Relaxed point defects in Sc4Zr2Zn3Cu8Be12 (I4/mmm)

Each is one defect in a periodic cell, named by the atoms that it adds and removes. Nearby atoms may have rearranged, and its site needn't be the most stable one. Unless it was free, the lattice is the bulk crystal's, which may come from another functional.

One Sc vacancy (Be48Cu32Sc15Zn12Zr8), relaxed in LDA:
115
Lattice="-7.7974 -7.7974 0 7.7974 -7.7974 0 0 0 11.2592" pbc="T T T"
Zn -3.898 -11.679 0
Zn 0.008 -11.723 0
Sc -1.681 -9.435 0
Sc 1.636 -9.441 0
Sc -6.072 -9.344 0
Zn 3.895 -7.801 0
Zn -6.229 -6.261 0
Sc -1.699 -6.191 0
Sc 1.631 -6.172 0
Sc 6.174 -6.181 0
Zn -3.877 -3.905 0
Zn 0.013 -3.892 0
Sc -1.651 -1.652 0
Cu -3.985 -5.876 1.429
Cu 1.972 -11.76 1.463
Cu -1.976 -11.716 1.503
Cu -3.887 -9.765 1.507
Cu 3.893 -9.793 1.504
Cu 3.903 -5.814 1.498
Cu -1.975 -3.906 1.502
Cu 1.981 -3.891 1.497
Be -0.013 -12.833 2.035
Be -0.001 -10.569 2.019
Be -5.014 -7.808 2.019
Be -2.774 -7.811 2.039
Be 2.751 -7.806 2.019
Be 5.046 -7.809 2.012
Be -0.008 -5.049 2.019
Be 0.007 -2.751 2.014
Zr -7.776 -7.798 2.15
Zr -0.019 -7.803 2.208
Be -1.946 -9.751 2.809
Be 1.951 -9.764 2.806
Be -5.846 -9.723 2.779
Be -5.841 -5.855 2.806
Be -1.973 -5.864 2.787
Be 5.863 -5.862 2.796
Be 1.949 -5.85 2.807
Be -1.94 -1.952 2.802
Zr -3.897 -3.908 3.398
Zr 3.901 -3.91 3.413
Be -1.148 -11.695 3.615
Be 1.148 -11.71 3.587
Be 3.901 -8.95 3.599
Be -3.892 -8.949 3.61
Be -3.904 -6.657 3.579
Be 3.903 -6.665 3.595
Be -1.145 -3.907 3.598
Be 1.141 -3.896 3.594
Cu 0.01 -13.703 4.093
Cu 0.008 -9.721 4.112
Cu -5.899 -7.794 4.108
Cu -1.915 -7.798 4.139
Cu 1.915 -7.799 4.117
Cu 5.9 -7.803 4.094
Cu 0.003 -5.888 4.118
Cu 0.005 -1.904 4.099
Sc -2.252 -13.341 5.629
Zn 0.007 -11.716 5.629
Sc -5.533 -10.058 5.629
Sc -2.26 -10.064 5.629
Sc 2.266 -10.071 5.629
Zn -3.913 -7.8 5.629
Zn 0.007 -7.81 5.629
Zn 3.911 -7.806 5.629
Zn 7.787 -7.803 5.629
Sc -5.532 -5.542 5.629
Sc -2.266 -5.54 5.629
Sc 2.269 -5.53 5.629
Zn 0 -3.893 5.629
Sc -2.26 -2.27 5.629
Cu 0.008 -9.721 7.147
Cu -1.915 -7.798 7.12
Cu 1.915 -7.799 7.142
Cu 0.003 -5.888 7.141
Cu 0.01 -13.703 7.166
Cu -5.899 -7.794 7.15
Cu 5.9 -7.803 7.165
Cu 0.005 -1.904 7.16
Be -1.148 -11.695 7.644
Be -3.892 -8.949 7.649
Be 1.148 -11.71 7.672
Be 3.901 -8.95 7.66
Be -3.904 -6.657 7.68
Be 3.903 -6.665 7.664
Be -1.145 -3.907 7.661
Be 1.141 -3.896 7.665
Zr 3.901 -3.91 7.846
Zr -3.897 -3.908 7.861
Be -1.946 -9.751 8.45
Be 1.951 -9.764 8.453
Be -5.846 -9.723 8.48
Be -5.841 -5.855 8.453
Be -1.973 -5.864 8.472
Be 5.863 -5.862 8.463
Be 1.949 -5.85 8.452
Be -1.94 -1.952 8.457
Zr -7.776 -7.798 9.109
Zr -0.019 -7.803 9.051
Be -0.013 -12.833 9.224
Be -0.001 -10.569 9.24
Be -5.014 -7.808 9.24
Be -2.774 -7.811 9.22
Be 2.751 -7.806 9.24
Be 5.046 -7.809 9.247
Be -0.008 -5.049 9.24
Be 0.007 -2.751 9.245
Cu 1.972 -11.76 9.796
Cu -1.976 -11.716 9.756
Cu -3.887 -9.765 9.752
Cu 3.893 -9.793 9.755
Cu -3.985 -5.876 9.83
Cu 3.903 -5.814 9.76
Cu -1.975 -3.906 9.757
Cu 1.981 -3.891 9.761

One Zr vacancy (Be48Cu32Sc16Zn12Zr7), relaxed in LDA:
115
Lattice="-7.7974 -7.7974 0 7.7974 -7.7974 0 0 0 11.2592" pbc="T T T"
Sc -1.576 -13.999 0.022
Sc 1.576 -13.999 0.022
Zn 0 -11.708 0.001
Zn -3.932 -7.792 0
Zn 3.932 -7.792 0
Zn 0 -3.87 0
Cu -1.966 -11.731 1.507
Cu 1.966 -11.731 1.507
Cu -3.942 -9.772 1.495
Cu 3.942 -9.772 1.495
Cu -3.918 -5.818 1.488
Cu 3.918 -5.818 1.488
Cu -1.988 -3.869 1.504
Cu 1.988 -3.869 1.504
Be 0 -10.549 2.029
Be -5.051 -7.788 2.023
Be -2.745 -7.802 2.016
Be 2.745 -7.802 2.016
Be 5.051 -7.788 2.023
Be 0 -5.061 2.012
Be 0 -2.808 2.018
Be 0 -12.845 2.076
Zr 0 -7.795 2.216
Cu 0 -15.248 2.319
Be -1.93 -13.661 2.804
Be 1.93 -13.661 2.804
Be -1.962 -9.735 2.787
Be 1.962 -9.735 2.787
Be -1.966 -5.837 2.795
Be 1.966 -5.837 2.795
Be -1.97 -1.977 2.822
Be 1.97 -1.977 2.822
Zr -3.864 -11.709 3.403
Zr 3.864 -11.709 3.403
Be -1.138 -11.66 3.597
Be 1.138 -11.66 3.597
Be -3.896 -8.936 3.588
Be 3.896 -8.936 3.588
Be -3.937 -6.662 3.592
Be 3.937 -6.662 3.592
Be -1.133 -3.881 3.599
Be 1.133 -3.881 3.599
Cu -5.92 -7.838 4.038
Cu 5.92 -7.838 4.038
Cu 0 -1.791 3.978
Cu 0 -9.7 4.116
Cu -1.927 -7.782 4.116
Cu 1.927 -7.782 4.116
Cu 0 -5.872 4.109
Zn 0 -15.533 5.581
Sc -2.205 -13.35 5.594
Sc 2.205 -13.35 5.594
Zn 0 -11.693 5.611
Sc -2.255 -10.059 5.616
Sc 2.255 -10.059 5.616
Zn -3.907 -7.794 5.618
Zn 0 -7.788 5.623
Zn 3.907 -7.794 5.618
Sc -2.265 -5.527 5.62
Sc 2.265 -5.527 5.62
Zn 0 -3.876 5.612
Sc -2.252 -2.258 5.614
Sc 2.252 -2.258 5.614
Cu -5.896 -7.79 7.115
Cu -1.912 -7.792 7.142
Cu 1.912 -7.792 7.142
Cu 5.896 -7.79 7.115
Cu 0 -5.881 7.146
Cu 0 -1.905 7.133
Cu 0 -13.663 7.158
Cu 0 -9.693 7.15
Be -1.136 -11.694 7.644
Be 1.136 -11.694 7.644
Be -3.905 -8.933 7.643
Be 3.905 -8.933 7.643
Be -3.907 -6.649 7.64
Be 3.907 -6.649 7.64
Be -1.143 -3.892 7.64
Be 1.143 -3.892 7.64
Zr -3.894 -11.693 7.833
Zr 3.894 -11.693 7.833
Be -1.951 -13.637 8.442
Be 1.951 -13.637 8.442
Be -5.85 -9.739 8.431
Be -1.953 -9.744 8.442
Be 1.953 -9.744 8.442
Be 5.85 -9.739 8.431
Be -1.959 -5.84 8.44
Be 1.959 -5.84 8.44
Zr 0 -15.588 9.007
Zr 0 -7.789 9.047
Be 0 -12.83 9.247
Be 0 -10.557 9.24
Be -5.051 -7.792 9.223
Be -2.772 -7.791 9.234
Be 2.772 -7.791 9.234
Be 5.051 -7.792 9.223
Be 0 -5.025 9.238
Be 0 -2.749 9.235
Cu -1.985 -11.702 9.749
Cu 1.985 -11.702 9.749
Cu -3.916 -9.777 9.748
Cu 3.916 -9.777 9.748
Cu -1.988 -3.88 9.745
Cu 1.988 -3.88 9.745
Cu -3.918 -5.809 9.75
Cu 3.918 -5.809 9.75
Sc -1.63 -6.155 11.248
Sc 1.63 -6.155 11.248
Zn -3.892 -11.693 11.258
Zn 3.892 -11.693 11.258
Sc -1.645 -9.435 11.256
Sc 1.645 -9.435 11.256
Sc -1.586 -1.586 11.258
Sc 1.586 -1.586 11.258

One Cu vacancy (Be48Cu31Sc16Zn12Zr8), relaxed in LDA:
115
Lattice="-7.7974 -7.7974 0 7.7974 -7.7974 0 0 0 11.2592" pbc="T T T"
Sc -1.629 -13.957 0.027
Sc 1.629 -13.957 0.027
Sc -6.168 -9.422 0.014
Sc -1.642 -9.441 0
Sc 1.642 -9.441 0
Sc 6.168 -9.422 0.014
Zn -3.901 -7.795 0
Zn 3.901 -7.795 0
Zn -3.899 -3.901 0.003
Zn 0 -3.888 0.005
Zn 3.899 -3.901 0.003
Cu -1.98 -11.701 1.515
Cu 1.98 -11.701 1.515
Cu -3.902 -9.785 1.506
Cu 3.902 -9.785 1.506
Cu -3.878 -5.813 1.502
Cu 3.878 -5.813 1.502
Cu -1.987 -3.895 1.517
Cu 1.987 -3.895 1.517
Be 0 -12.832 2.048
Be 0 -10.561 2.029
Be -5.039 -7.793 2.033
Be -2.754 -7.803 2.025
Be 2.754 -7.803 2.025
Be 5.039 -7.793 2.033
Be 0 -5.031 2.026
Be 0 -2.741 2.036
Zr 0 -7.798 2.215
Zr 0 -15.55 2.304
Be -1.954 -9.735 2.808
Be 1.954 -9.735 2.808
Be -5.828 -5.849 2.798
Be -1.95 -5.847 2.815
Be 1.95 -5.847 2.815
Be 5.828 -5.849 2.798
Be -1.957 -1.96 2.819
Be 1.957 -1.96 2.819
Zr -3.882 -11.707 3.417
Zr 3.882 -11.707 3.417
Be -1.14 -11.674 3.596
Be 1.14 -11.674 3.596
Be -3.875 -8.946 3.598
Be 3.875 -8.946 3.598
Be -3.909 -6.659 3.604
Be 3.909 -6.659 3.604
Be -1.14 -3.895 3.61
Be 1.14 -3.895 3.61
Cu 0 -9.707 4.118
Cu -5.834 -7.842 4.122
Cu -1.909 -7.791 4.123
Cu 1.909 -7.791 4.123
Cu 5.834 -7.842 4.122
Cu 0 -5.885 4.12
Cu 0 -1.903 4.147
Zn 0 -15.503 5.548
Sc -2.201 -13.363 5.591
Sc 2.201 -13.363 5.591
Zn 0 -11.707 5.613
Sc -2.25 -10.075 5.623
Sc 2.25 -10.075 5.623
Zn -3.887 -7.803 5.636
Zn 0 -7.8 5.637
Zn 3.887 -7.803 5.636
Sc -2.269 -5.535 5.631
Sc 2.269 -5.535 5.631
Zn 0 -3.896 5.634
Sc -2.265 -2.269 5.635
Sc 2.265 -2.269 5.635
Cu -5.908 -7.797 7.124
Cu -1.914 -7.801 7.141
Cu 1.914 -7.801 7.141
Cu 5.908 -7.797 7.124
Cu 0 -5.882 7.14
Cu 0 -1.893 7.126
Cu 0 -13.682 7.175
Cu 0 -9.704 7.151
Be -1.132 -11.705 7.647
Be 1.132 -11.705 7.647
Be -3.908 -6.656 7.649
Be 3.908 -6.656 7.649
Be -3.904 -8.939 7.653
Be 3.904 -8.939 7.653
Be -1.143 -3.897 7.654
Be 1.143 -3.897 7.654
Zr -3.904 -3.903 7.836
Zr 3.904 -3.903 7.836
Be -1.948 -9.751 8.439
Be 1.948 -9.751 8.439
Be -1.956 -5.848 8.442
Be 1.956 -5.848 8.442
Be -1.945 -1.944 8.439
Be 1.945 -1.944 8.439
Be -5.85 -5.85 8.452
Be 5.85 -5.85 8.452
Zr 0 -7.789 9.049
Zr 0 -0.002 9.054
Be 0 -10.56 9.237
Be -5.046 -7.798 9.231
Be -2.764 -7.795 9.232
Be 2.764 -7.795 9.232
Be 5.046 -7.798 9.231
Be 0 -5.037 9.237
Be 0 -2.754 9.236
Be 0 -12.832 9.251
Cu -1.99 -11.698 9.746
Cu 1.99 -11.698 9.746
Cu -3.902 -9.785 9.748
Cu 3.902 -9.785 9.748
Cu -3.906 -5.811 9.749
Cu 3.906 -5.811 9.749
Cu -1.988 -3.891 9.747
Cu 1.988 -3.891 9.747
Zn 0 -11.694 11.256
Sc -1.629 -6.156 11.251
Sc 1.629 -6.156 11.251

One Be vacancy (Be47Cu32Sc16Zn12Zr8), relaxed in LDA:
115
Lattice="-7.7974 -7.7974 0 7.7974 -7.7974 0 0 0 11.2592" pbc="T T T"
Zn 0 -11.717 0.029
Sc -6.166 -9.426 0.002
Sc -1.629 -9.45 0.015
Sc 1.629 -9.45 0.015
Sc 6.166 -9.426 0.002
Sc -1.637 -6.157 0
Sc 1.637 -6.157 0
Zn 0 -3.895 0
Cu -1.984 -11.715 1.506
Cu 1.984 -11.715 1.506
Cu -3.919 -9.769 1.507
Cu 3.919 -9.769 1.507
Cu -3.897 -5.809 1.513
Cu 3.897 -5.809 1.513
Cu -1.987 -3.892 1.514
Cu 1.987 -3.892 1.514
Be 0 -10.533 2.006
Be -5.044 -7.773 2.029
Be -2.756 -7.805 2.023
Be 2.756 -7.805 2.023
Be 5.044 -7.773 2.029
Be 0 -5.033 2.023
Be 0 -2.747 2.024
Zr 0 -7.784 2.211
Zr 0 0 2.229
Be -1.944 -9.764 2.807
Be 1.944 -9.764 2.807
Be -1.946 -5.849 2.811
Be 1.946 -5.849 2.811
Be -1.945 -1.945 2.817
Be 1.945 -1.945 2.817
Be -5.798 -5.845 2.854
Be 5.798 -5.845 2.854
Zr -3.891 -11.693 3.415
Zr 3.891 -11.693 3.415
Be -1.16 -11.708 3.61
Be 1.16 -11.708 3.61
Be -3.893 -8.94 3.6
Be 3.893 -8.94 3.6
Be -3.872 -6.67 3.611
Be 3.872 -6.67 3.611
Be -1.14 -3.898 3.605
Be 1.14 -3.898 3.605
Cu 0 -13.67 4.064
Cu 0 -9.735 4.105
Cu -5.884 -7.794 4.12
Cu -1.91 -7.803 4.116
Cu 1.91 -7.803 4.116
Cu 5.884 -7.794 4.12
Cu 0 -5.884 4.121
Cu 0 -1.905 4.119
Zn 0 -15.582 5.627
Sc -2.25 -13.333 5.616
Sc 2.25 -13.333 5.616
Zn 0 -11.707 5.624
Sc -2.266 -10.056 5.639
Sc 2.266 -10.056 5.639
Zn -3.898 -7.802 5.631
Zn 0 -7.81 5.62
Zn 3.898 -7.802 5.631
Sc -2.262 -5.538 5.628
Sc 2.262 -5.538 5.628
Zn 0 -3.895 5.627
Sc -2.259 -2.26 5.63
Sc 2.259 -2.26 5.63
Cu 0 -9.713 7.137
Cu -5.89 -7.794 7.14
Cu -1.908 -7.799 7.142
Cu 1.908 -7.799 7.142
Cu 5.89 -7.794 7.14
Cu 0 -5.89 7.137
Cu 0 -1.909 7.142
Cu 0 -13.684 7.163
Be -1.137 -11.701 7.657
Be 1.137 -11.701 7.657
Be -3.902 -8.94 7.657
Be 3.902 -8.94 7.657
Be -3.898 -6.659 7.651
Be 3.898 -6.659 7.651
Be -1.139 -3.9 7.65
Be 1.139 -3.9 7.65
Zr -3.897 -3.9 7.846
Zr 3.897 -3.9 7.846
Be -1.949 -9.752 8.447
Be 1.949 -9.752 8.447
Be -5.844 -5.848 8.442
Be -1.947 -5.849 8.445
Be 1.947 -5.849 8.445
Be 5.844 -5.848 8.442
Be -1.949 -1.949 8.445
Be 1.949 -1.949 8.445
Zr 0 -15.591 9.057
Zr 0 -7.804 9.052
Be 0 -10.556 9.225
Be -5.039 -7.798 9.237
Be -2.756 -7.8 9.235
Be 2.756 -7.8 9.235
Be 5.039 -7.798 9.237
Be 0 -5.041 9.234
Be 0 -2.755 9.236
Be 0 -12.831 9.254
Cu -3.894 -5.811 9.745
Cu 3.894 -5.811 9.745
Cu -1.981 -3.897 9.745
Cu 1.981 -3.897 9.745
Cu -1.987 -11.698 9.757
Cu 1.987 -11.698 9.757
Cu -3.897 -9.784 9.755
Cu 3.897 -9.784 9.755
Sc -6.127 -6.158 11.246
Sc 6.127 -6.158 11.246
Zn -3.89 -7.798 11.257
Zn 3.89 -7.798 11.257
Zn -3.888 -3.898 11.258
Zn 3.888 -3.898 11.258

One Zn vacancy (Be48Cu32Sc16Zn11Zr8), relaxed in LDA:
115
Lattice="-7.7974 -7.7974 0 7.7974 -7.7974 0 0 0 11.2592" pbc="T T T"
Sc -1.614 -13.896 0
Sc 1.614 -13.896 0
Zn -3.87 -11.696 0
Zn 3.87 -11.696 0
Sc -1.614 -9.497 0
Sc 1.614 -9.497 0
Zn -3.899 -7.797 0
Zn 3.899 -7.797 0
Sc -1.633 -6.164 0
Sc 1.633 -6.164 0
Zn 0 -3.899 0
Sc -1.633 -1.633 0
Sc 1.633 -1.633 0
Cu -1.962 -11.696 1.517
Cu 1.962 -11.696 1.517
Cu -3.901 -9.779 1.506
Cu 3.901 -9.779 1.506
Cu -3.897 -5.816 1.506
Cu 3.897 -5.816 1.506
Cu -1.992 -3.899 1.5
Cu 1.992 -3.899 1.5
Be 0 -12.82 2.05
Be 0 -10.572 2.05
Be -5.042 -7.792 2.019
Be -2.756 -7.803 2.019
Be 2.756 -7.803 2.019
Be 5.042 -7.792 2.019
Be 0 -5.043 2.017
Be 0 -2.754 2.017
Zr 0 -15.574 2.2
Zr 0 -7.818 2.2
Be -1.94 -13.642 2.808
Be 1.94 -13.642 2.808
Be -1.94 -9.75 2.808
Be 1.94 -9.75 2.808
Be -5.85 -9.743 2.81
Be 5.85 -9.743 2.81
Be -1.947 -5.852 2.81
Be 1.947 -5.852 2.81
Zr -3.889 -3.899 3.414
Zr 3.889 -3.899 3.414
Be -1.141 -11.696 3.609
Be 1.141 -11.696 3.609
Be -3.9 -8.939 3.6
Be 3.9 -8.939 3.6
Be -3.898 -6.656 3.6
Be 3.898 -6.656 3.6
Be -1.141 -3.899 3.598
Be 1.141 -3.899 3.598
Cu 0 -13.69 4.145
Cu 0 -9.702 4.145
Cu -5.887 -7.795 4.113
Cu -1.91 -7.8 4.113
Cu 1.91 -7.8 4.113
Cu 5.887 -7.795 4.113
Cu 0 -5.887 4.108
Cu 0 -1.911 4.108
Zn 0 -11.696 5.63
Sc -2.264 -10.063 5.63
Sc 2.264 -10.063 5.63
Zn -3.899 -7.797 5.63
Zn 0 -7.779 5.63
Zn 3.899 -7.797 5.63
Sc -5.533 -5.532 5.63
Sc -2.262 -5.537 5.63
Sc 2.262 -5.537 5.63
Sc 5.533 -5.532 5.63
Zn 0 -3.899 5.63
Sc -2.262 -2.261 5.63
Sc 2.262 -2.261 5.63
Zn 0 -0.019 5.63
Cu 0 -13.69 7.114
Cu 0 -9.702 7.114
Cu -5.887 -7.795 7.146
Cu -1.91 -7.8 7.146
Cu 1.91 -7.8 7.146
Cu 5.887 -7.795 7.146
Cu 0 -5.887 7.152
Cu 0 -1.911 7.152
Be -1.141 -11.696 7.65
Be 1.141 -11.696 7.65
Be -3.9 -8.939 7.659
Be 3.9 -8.939 7.659
Be -3.898 -6.656 7.659
Be 3.898 -6.656 7.659
Be -1.141 -3.899 7.662
Be 1.141 -3.899 7.662
Zr -3.889 -3.899 7.845
Zr 3.889 -3.899 7.845
Be -5.85 -9.743 8.449
Be 5.85 -9.743 8.449
Be -1.947 -5.852 8.449
Be 1.947 -5.852 8.449
Be -1.94 -13.642 8.451
Be 1.94 -13.642 8.451
Be -1.94 -9.75 8.451
Be 1.94 -9.75 8.451
Zr 0 -15.574 9.059
Zr 0 -7.818 9.059
Be 0 -12.82 9.21
Be 0 -10.572 9.21
Be -5.042 -7.792 9.24
Be -2.756 -7.803 9.24
Be 2.756 -7.803 9.24
Be 5.042 -7.792 9.24
Be 0 -5.043 9.242
Be 0 -2.754 9.242
Cu -1.962 -11.696 9.742
Cu 1.962 -11.696 9.742
Cu -3.901 -9.779 9.753
Cu 3.901 -9.779 9.753
Cu -3.897 -5.816 9.753
Cu 3.897 -5.816 9.753
Cu -1.992 -3.899 9.759
Cu 1.992 -3.899 9.759
